Relaxed structures from a DFT study of N on O's site in amorphous Ga2O3

They can include metastable forms and reference structures, such as a clean host or a free molecule. Learned potentials proposed many of the starting structures, and made any amorphous part.

A periodic cell (Ga72NO107, charge -1), relaxed in HSE06:
180
Lattice="12.9124 0 0 0 12.9124 0 0 0 12.9124" pbc="T T T"
Ga 10.24 6.521 0.031
O 4.226 6.912 0.114
O 4.737 3.083 0.185
Ga 0.278 3.333 0.654
O 0.331 8.861 0.845
Ga 7.953 2.075 0.884
O 0.87 1.629 0.985
O 11.284 3.385 0.967
O 7.378 10.287 0.998
Ga 8.213 11.939 1.037
O 7.069 0.493 1.147
O 9.223 5.267 1.175
Ga 0.868 10.534 1.314
Ga 7.423 5.178 1.365
O 11.496 6.236 1.363
Ga 0.427 6.399 1.446
Ga 3.803 9.476 1.414
Ga 10.977 0.244 1.607
O 2.716 10.894 1.559
O 0.162 12.212 1.642
O 4.501 5.038 1.717
O 9.964 11.59 1.72
Ga 3.762 12.454 1.732
O 9.429 1.429 1.842
O 6.987 3.418 1.775
O 1.017 4.629 1.799
Ga 5.081 3.253 2.033
Ga 4.705 6.949 2.04
O 5.366 8.851 2.124
O 2.937 7.992 2.165
O 4.87 1.372 2.317
Ga 10.668 4.63 2.255
O 6.709 6.529 2.356
O 5.227 11.635 2.529
Ga 0.782 0.863 2.722
Ga 6.577 10.156 2.838
O 2.622 0.338 2.947
Ga 6.376 0.258 2.91
O 11.768 1.008 3.058
O 7.755 11.765 3.122
O 0.406 7.098 3.183
O 0.944 10.028 3.264
Ga 1.698 8.364 3.444
Ga 9.439 10.933 3.408
O 9.566 3.678 3.526
Ga 9.126 1.916 3.608
Ga 0.774 4.323 3.622
O 8.535 9.374 3.632
O 11.923 4.886 3.71
O 1.182 2.54 3.772
O 4.203 3.336 3.771
Ga 3.809 1.472 3.931
O 7.347 1.579 3.921
O 4.584 6.525 3.925
O 9.759 6.395 4.08
Ga 6.412 6.447 4.165
Ga 11.704 6.755 4.178
Ga 3.733 4.979 4.473
O 11.097 8.518 4.457
Ga 1.454 11.255 4.53
O 10.877 11.316 4.516
O 0.624 12.865 4.575
O 5.356 0.33 4.665
O 1.935 5.301 4.697
O 5.962 10.233 4.722
Ga 11.623 0.228 4.798
O 7.21 4.902 4.771
Ga 9.069 4.858 4.827
Ga 9.139 8.05 4.787
O 9.862 0.912 4.949
O 3.185 10.772 4.989
O 7.164 7.698 5.211
Ga 4.819 11.592 5.19
O 2.184 8.112 5.258
O 3.001 1.104 5.542
Ga 1.257 1.778 5.474
Ga 11.654 9.909 5.479
Ga 6.685 1.383 5.667
O 12.345 1.732 5.841
O 0.453 10.469 5.894
O 12.449 6.439 5.976
O 4.755 5.041 6.053
Ga 6.427 9.093 6.101
Ga 1.375 6.695 6.157
O 7.855 2.832 6.258
Ga 6.34 4.06 6.255
Ga 3.087 9.389 6.283
O 9.972 4.578 6.438
O 5.358 2.408 6.522
O 9.351 7.71 6.562
O 7.668 0.133 6.679
Ga 9.462 0.514 6.686
O 1.917 2.955 6.784
O 4.706 8.724 6.876
O 10.93 12.372 6.982
Ga 3.579 2.052 7.135
O 5.038 11.828 7.063
Ga 11.426 5.46 7.158
O 7.523 10.099 7.2
O 11.655 9.357 7.284
O 2.242 5.665 7.396
Ga 11.905 2.359 7.453
Ga 8.768 3.689 7.596
O 7.294 4.984 7.601
Ga 6.78 11.729 7.623
O 10.029 1.998 7.749
Ga 4.028 5.367 7.684
Ga 0.58 9.892 7.687
O 2.452 10.447 7.665
O 12.461 4.084 7.816
O 1.258 8.115 7.778
Ga 10.41 8.166 7.891
Ga 1.465 4.107 8.219
O 3.179 0.632 8.275
O 3.81 3.704 8.435
Ga 3.679 11.607 8.507
O 10.787 6.399 8.626
Ga 11.78 12.502 8.596
Ga 6.863 6.378 8.692
O 5.028 6.49 8.652
O 12.505 1.278 8.768
O 6.743 8.264 8.82
Ga 4.87 8.586 8.792
O 0.038 11.137 9.049
Ga 7.912 9.704 9.181
O 9.236 3.814 9.349
O 9.627 8.915 9.329
O 7.5 11.617 9.287
O 4.793 10.333 9.371
O 1.567 2.853 9.54
Ga 1.704 7.567 9.473
Ga 9.883 1.716 9.663
O 8.112 1.363 9.847
O 1.274 5.829 9.76
O 10.443 12.792 9.847
Ga 9.727 5.498 9.896
Ga 2.433 0.981 9.97
O 3.452 8.008 10.025
O 8.044 6.284 10.108
Ga 4.283 3.578 10.209
O 6.076 3.889 10.291
O 3.058 12.056 10.263
Ga 0.074 2.436 10.583
O 0.715 8.789 10.587
O 3.808 1.906 10.778
O 11.075 2.446 10.838
Ga 7.289 2.707 10.838
Ga 0.088 10.542 10.806
Ga 7.326 12.669 10.855
O 0.905 0.831 11.086
O 8.294 9.87 11.086
Ga 9.921 8.956 11.224
O 3.458 4.84 11.333
O 11.157 10.463 11.343
Ga 1.538 5.095 11.416
Ga 4.187 11.357 11.507
O 6.38 1.234 11.584
O 10.325 5.203 11.582
O 6.13 8.268 11.585
O 6.037 11.436 11.63
Ga 10.417 12.139 11.569
Ga 7.352 6.88 11.74
Ga 4.255 8.088 11.675
N 0.317 3.813 11.83
O 11.237 7.756 11.804
O 8.704 12.387 12.143
Ga 10.427 3.48 12.229
Ga 0.089 8.052 12.169
Ga 6.859 9.881 12.214
Ga 4.714 1.448 12.312
O 8.595 2.88 12.258
O 0.852 11.258 12.273
O 3.952 9.734 12.439
O 8.844 7.653 12.453
O 6.576 5.476 12.626
O 1.084 6.552 12.615
O 11.428 0.28 12.714
Ga 0.441 0.128 12.758
Ga 4.65 5.043 12.768
O 3.912 12.803 12.836
